Relaxed structures from a DFT study of WOCl2 adsorbed on W(110)

They can include metastable forms and reference structures, such as a clean host or a free molecule. Learned potentials proposed many of the starting structures, and made any amorphous part.

A slab (Cl2OW65), relaxed in rev-vdW-DF2 with the first 32 atoms held:
68
Lattice="10.9878 0 0 -3.6626 10.3594 0 0 0 25" pbc="T T F"
W 0 0 6
W 2.747 0 6
W 5.494 0 6
W 8.241 0 6
W -0.916 2.59 6
W 1.831 2.59 6
W 4.578 2.59 6
W 7.325 2.59 6
W -1.831 5.18 6
W 0.916 5.18 6
W 3.663 5.18 6
W 6.41 5.18 6
W -2.747 7.769 6
W 0 7.769 6
W 2.747 7.769 6
W 5.494 7.769 6
W 0.916 1.295 8.243
W 3.663 1.295 8.243
W 6.41 1.295 8.243
W 9.156 1.295 8.243
W 0 3.885 8.243
W 2.747 3.885 8.243
W 5.494 3.885 8.243
W 8.241 3.885 8.243
W -0.916 6.475 8.243
W 1.831 6.475 8.243
W 4.578 6.475 8.243
W 7.325 6.475 8.243
W -1.831 9.064 8.243
W 0.916 9.064 8.243
W 3.663 9.064 8.243
W 6.41 9.064 8.243
W 4.556 2.562 10.443
W 8.239 0.003 10.481
W 10.98 0.002 10.492
W 1.818 2.593 10.489
W 7.314 2.595 10.489
W 10.058 2.602 10.494
W 0.919 5.18 10.491
W 3.669 5.171 10.498
W 6.42 5.186 10.496
W 9.152 5.187 10.491
W -2.737 7.784 10.472
W 0.006 7.766 10.493
W 2.759 7.762 10.495
W 5.494 7.764 10.507
W -0.92 10.354 10.495
W 1.834 10.352 10.489
W 3.655 1.297 12.632
W 6.405 1.264 12.646
W 9.147 1.293 12.644
W 0.007 3.898 12.649
W -0.907 6.487 12.648
W -1.825 9.071 12.645
W 6.411 9.119 12.639
W 0.911 1.301 12.655
W 5.461 3.82 12.659
W 2.726 3.887 12.658
W 1.862 6.481 12.661
W 7.387 6.485 12.672
W 0.917 9.061 12.663
W 3.661 9.074 12.654
W 8.237 3.887 12.784
W 4.571 6.506 12.762
O 5.922 6.688 14.36
W 6.354 4.881 14.728
Cl 8.361 3.692 15.29
Cl 5.325 4.16 16.657

A slab (Cl2OW65), relaxed in rev-vdW-DF2 with the first 32 atoms held:
68
Lattice="10.9878 0 0 -3.6626 10.3594 0 0 0 25" pbc="T T F"
W 0 0 6
W 2.747 0 6
W 5.494 0 6
W 8.241 0 6
W -0.916 2.59 6
W 1.831 2.59 6
W 4.578 2.59 6
W 7.325 2.59 6
W -1.831 5.18 6
W 0.916 5.18 6
W 3.663 5.18 6
W 6.41 5.18 6
W -2.747 7.769 6
W 0 7.769 6
W 2.747 7.769 6
W 5.494 7.769 6
W 0.916 1.295 8.243
W 3.663 1.295 8.243
W 6.41 1.295 8.243
W 9.156 1.295 8.243
W 0 3.885 8.243
W 2.747 3.885 8.243
W 5.494 3.885 8.243
W 8.241 3.885 8.243
W -0.916 6.475 8.243
W 1.831 6.475 8.243
W 4.578 6.475 8.243
W 7.325 6.475 8.243
W -1.831 9.064 8.243
W 0.916 9.064 8.243
W 3.663 9.064 8.243
W 6.41 9.064 8.243
W 0.001 0 10.487
W 2.751 0.003 10.488
W 5.499 0.02 10.465
W 8.239 0.001 10.489
W -0.911 2.589 10.49
W 1.834 2.591 10.488
W 4.573 2.6 10.492
W 7.321 2.591 10.495
W 0.923 5.175 10.483
W 3.655 5.19 10.498
W 6.403 5.192 10.494
W 9.131 5.161 10.457
W 0.007 7.767 10.484
W 2.74 7.779 10.499
W 5.495 7.764 10.495
W 8.241 7.767 10.508
W 6.385 1.292 12.638
W 8.235 3.879 12.63
W -0.874 6.366 12.603
W 6.352 9.119 12.649
W 0.909 1.269 12.661
W 3.642 1.303 12.655
W 9.144 1.303 12.669
W 0.009 3.852 12.651
W 2.748 3.881 12.655
W 5.502 3.912 12.655
W 4.619 6.496 12.656
W 7.343 6.521 12.738
W -1.896 9.099 12.72
W 0.882 9.055 12.709
W 3.649 9.076 12.654
W 1.867 6.466 12.774
O -2.04 7.448 14.039
W -0.07 7.675 14.653
Cl 1.858 6.537 15.35
Cl -0.727 8.769 16.586

A slab (Cl2OW65), relaxed in rev-vdW-DF2 with the first 32 atoms held:
68
Lattice="10.9878 0 0 -3.6626 10.3594 0 0 0 25" pbc="T T F"
W 0 0 6
W 2.747 0 6
W 5.494 0 6
W 8.241 0 6
W -0.916 2.59 6
W 1.831 2.59 6
W 4.578 2.59 6
W 7.325 2.59 6
W -1.831 5.18 6
W 0.916 5.18 6
W 3.663 5.18 6
W 6.41 5.18 6
W -2.747 7.769 6
W 0 7.769 6
W 2.747 7.769 6
W 5.494 7.769 6
W 0.916 1.295 8.243
W 3.663 1.295 8.243
W 6.41 1.295 8.243
W 9.156 1.295 8.243
W 0 3.885 8.243
W 2.747 3.885 8.243
W 5.494 3.885 8.243
W 8.241 3.885 8.243
W -0.916 6.475 8.243
W 1.831 6.475 8.243
W 4.578 6.475 8.243
W 7.325 6.475 8.243
W -1.831 9.064 8.243
W 0.916 9.064 8.243
W 3.663 9.064 8.243
W 6.41 9.064 8.243
W -1.814 5.207 10.445
W 2.739 0.003 10.49
W 10.962 0.016 10.506
W 1.83 2.589 10.487
W 4.585 2.583 10.488
W 7.332 2.583 10.493
W 10.066 2.599 10.493
W 0.927 5.174 10.49
W 3.68 5.166 10.499
W 6.424 5.175 10.487
W 0.001 7.771 10.494
W 2.75 7.762 10.49
W 5.494 7.767 10.488
W 8.233 7.779 10.488
W 1.819 10.342 10.463
W 4.572 10.355 10.488
W 3.635 1.284 12.642
W 6.368 1.252 12.65
W 0.021 3.892 12.645
W 2.745 3.877 12.648
W -0.916 6.477 12.63
W 4.581 6.47 12.645
W 7.323 6.497 12.649
W 3.661 9.046 12.646
W 0.92 9.066 12.643
W 0.907 1.291 12.655
W 8.266 3.937 12.655
W 1.839 6.472 12.655
W -1.837 9.066 12.659
W 6.404 9.057 12.657
W 5.515 3.848 12.79
W 9.151 1.278 12.892
W 7.506 2.71 14.73
O 8.881 1.44 14.82
Cl 5.282 3.764 15.24
Cl 8.1 3.766 16.715

A slab (Cl2OW65), relaxed in rev-vdW-DF2 with the first 32 atoms held:
68
Lattice="10.9878 0 0 -3.6626 10.3594 0 0 0 25" pbc="T T F"
W 0 0 6
W 2.747 0 6
W 5.494 0 6
W 8.241 0 6
W -0.916 2.59 6
W 1.831 2.59 6
W 4.578 2.59 6
W 7.325 2.59 6
W -1.831 5.18 6
W 0.916 5.18 6
W 3.663 5.18 6
W 6.41 5.18 6
W -2.747 7.769 6
W 0 7.769 6
W 2.747 7.769 6
W 5.494 7.769 6
W 0.916 1.295 8.243
W 3.663 1.295 8.243
W 6.41 1.295 8.243
W 9.156 1.295 8.243
W 0 3.885 8.243
W 2.747 3.885 8.243
W 5.494 3.885 8.243
W 8.241 3.885 8.243
W -0.916 6.475 8.243
W 1.831 6.475 8.243
W 4.578 6.475 8.243
W 7.325 6.475 8.243
W -1.831 9.064 8.243
W 0.916 9.064 8.243
W 3.663 9.064 8.243
W 6.41 9.064 8.243
W 8.236 0.006 10.494
W -0.909 2.586 10.491
W 1.839 2.586 10.492
W 4.592 2.592 10.488
W 7.336 2.612 10.456
W -1.831 5.179 10.493
W 0.919 5.177 10.489
W 3.665 5.179 10.488
W 6.405 5.184 10.487
W -0.022 7.76 10.47
W 2.734 7.771 10.497
W 5.476 7.78 10.495
W 8.227 7.765 10.473
W 1.835 10.346 10.505
W -3.658 10.354 10.484
W -0.908 10.353 10.498
W 0.887 1.337 12.644
W 9.16 1.308 12.647
W 8.229 3.883 12.638
W -0.916 6.465 12.634
W 7.324 6.479 12.647
W 6.435 9.076 12.64
W 3.668 1.316 12.713
W 6.421 1.321 12.685
W 0.002 3.893 12.665
W 2.748 3.861 12.657
W 5.484 3.893 12.659
W 1.825 6.454 12.653
W 4.577 6.458 12.652
W 0.93 9.001 12.707
W -1.855 9.071 12.67
W 3.726 9.041 12.817
Cl -0.549 10.039 14.715
O 3.576 9.262 14.844
W 2.084 10.281 14.757
Cl 5.306 1.19 16.64

A slab (Cl2OW65), relaxed in rev-vdW-DF2 with the first 32 atoms held:
68
Lattice="10.9878 0 0 -3.6626 10.3594 0 0 0 25" pbc="T T F"
W 0 0 6
W 2.747 0 6
W 5.494 0 6
W 8.241 0 6
W -0.916 2.59 6
W 1.831 2.59 6
W 4.578 2.59 6
W 7.325 2.59 6
W -1.831 5.18 6
W 0.916 5.18 6
W 3.663 5.18 6
W 6.41 5.18 6
W -2.747 7.769 6
W 0 7.769 6
W 2.747 7.769 6
W 5.494 7.769 6
W 0.916 1.295 8.243
W 3.663 1.295 8.243
W 6.41 1.295 8.243
W 9.156 1.295 8.243
W 0 3.885 8.243
W 2.747 3.885 8.243
W 5.494 3.885 8.243
W 8.241 3.885 8.243
W -0.916 6.475 8.243
W 1.831 6.475 8.243
W 4.578 6.475 8.243
W 7.325 6.475 8.243
W -1.831 9.064 8.243
W 0.916 9.064 8.243
W 3.663 9.064 8.243
W 6.41 9.064 8.243
W 0.013 0.033 10.456
W 2.75 0 10.487
W 1.824 2.596 10.505
W 4.582 2.582 10.483
W 7.328 2.586 10.487
W 10.068 2.596 10.501
W 0.907 5.194 10.481
W 3.643 5.155 10.451
W 6.405 5.181 10.492
W 9.142 5.195 10.504
W -2.749 7.776 10.488
W 0.001 7.771 10.485
W 2.753 7.765 10.497
W 5.503 7.763 10.486
W 1.844 10.351 10.496
W 4.575 10.352 10.49
W 2.758 3.893 12.628
W 5.493 3.869 12.644
W -1.82 9.062 12.641
W 0.913 9.065 12.647
W 6.419 9.088 12.64
W 0.974 1.25 12.664
W 3.665 1.301 12.654
W 6.422 1.306 12.652
W 9.12 1.333 12.666
W -0.016 3.914 12.697
W 8.193 3.921 12.655
W -0.919 6.465 12.657
W 1.806 6.469 12.65
W 4.543 6.454 12.652
W 3.658 9.067 12.778
W 7.351 6.464 12.909
Cl -0.321 2.154 14.588
W 5.532 7.741 14.625
O 7.051 6.674 14.861
Cl 3.702 9.046 15.413
